Relaxed point defects in Zr15N16 (P-1)

Each is one defect in a periodic cell, named by the atoms that it adds and removes. Nearby atoms may have rearranged, and its site needn't be the most stable one. Unless it was free, the lattice is the bulk crystal's, which may come from another functional.

One interstitial Ga atom (GaN48Zr45), relaxed in r2SCAN with the lattice free:
94
Lattice="5.6119 2.4994 -8.1816 3.7206 5.8468 8.1797 7.4773 -8.3424 0.0068" pbc="T T T"
N 7.458 1.657 -7.163
N 12.16 -5.432 -6.149
N 8.359 -1.247 -6.067
Zr 10.26 -2.073 -5.183
N 9.376 -4.186 -5.11
N 5.618 -0.011 -5.121
Zr 6.555 2.083 -5.121
Zr 11.226 -4.995 -4.119
N 12.148 -2.923 -4.091
Zr 13.071 -0.852 -4.064
N 2.824 1.241 -4.101
N 8.41 1.248 -4.095
Zr 7.459 -0.841 -4.047
Zr 8.402 -3.755 -3.073
N 9.315 -1.667 -3.091
N 14.921 -1.661 -3.073
Zr 10.264 0.412 -3.069
N 5.598 2.503 -3.073
N 11.201 2.506 -3.069
Zr 4.673 0.409 -3.044
Zr 6.56 4.568 -3.007
Zr 11.151 -2.496 -2.078
N 8.46 3.742 -2.123
Zr 9.342 -6.662 -2.049
N 10.251 -4.579 -1.961
Zr 5.536 -2.543 -2.01
N 6.514 -0.417 -2.027
N 12.137 -0.415 -2.034
Zr 7.471 1.73 -1.993
Zr 9.249 5.837 -2.025
N 13.004 -3.304 -1.059
N 11.116 5.028 -1.06
Zr 6.478 -5.378 -1.009
N 7.528 -3.368 -0.994
Zr 2.802 -1.336 -0.988
Zr 8.362 -1.255 -1.023
Zr 14.001 -1.312 -1.008
N 3.743 0.832 -1.024
N 9.362 0.838 -1.027
N 14.949 0.831 -1.012
Zr 4.734 2.961 -1.006
Zr 10.269 2.97 -1
Zr 7.49 -8.315 0
N 8.449 -6.157 0.005
Ga 9.342 -4.173 -0.001
N 10.236 -2.189 -0.006
N 4.693 -2.047 -0.01
Zr 5.604 -0.002 -0.004
Zr 11.195 -0.032 -0.001
N 6.514 2.043 0.001
N 12.095 1.991 -0.016
N 8.445 6.352 0.006
Zr 6.474 -2.965 0.998
Zr 12.206 -2.969 1.008
N 7.464 -0.836 1.016
N 13.069 -0.831 1.008
Zr 2.846 1.251 1.014
Zr 8.406 1.332 0.979
Zr 14.016 1.312 1.005
N 3.68 3.364 0.986
Zr 10.271 5.372 0.989
N 5.681 -5.043 1.058
N 9.424 3.314 1.05
N 8.434 -3.768 1.959
Zr 3.737 -1.734 1.985
Zr 9.343 -1.684 2.048
N 4.693 0.413 2.018
N 10.282 0.426 1.992
Zr 5.672 2.539 2.002
Zr 11.291 2.505 2.015
Zr 7.458 6.625 2.008
Zr 7.534 -5.85 2.077
N 6.503 4.601 2.121
Zr 6.535 -0.413 3.035
Zr 8.385 3.76 2.993
Zr 10.283 -4.591 3.072
N 5.61 -2.507 3.065
N 11.217 -2.517 3.061
Zr 12.146 -0.435 3.052
N 1.893 1.663 3.082
N 7.481 1.67 3.069
Zr 3.748 0.837 4.039
Zr 9.366 0.823 4.026
N 8.384 -1.245 4.093
N 4.681 2.907 4.092
N 10.247 2.936 4.08
Zr 5.562 5.02 4.146
Zr 10.259 -2.065 5.126
N 11.189 0.017 5.117
N 7.447 4.173 5.103
Zr 6.543 2.083 5.179
N 8.425 1.242 6.05
Zr 7.47 -0.782 6.164
N 4.646 5.417 6.179
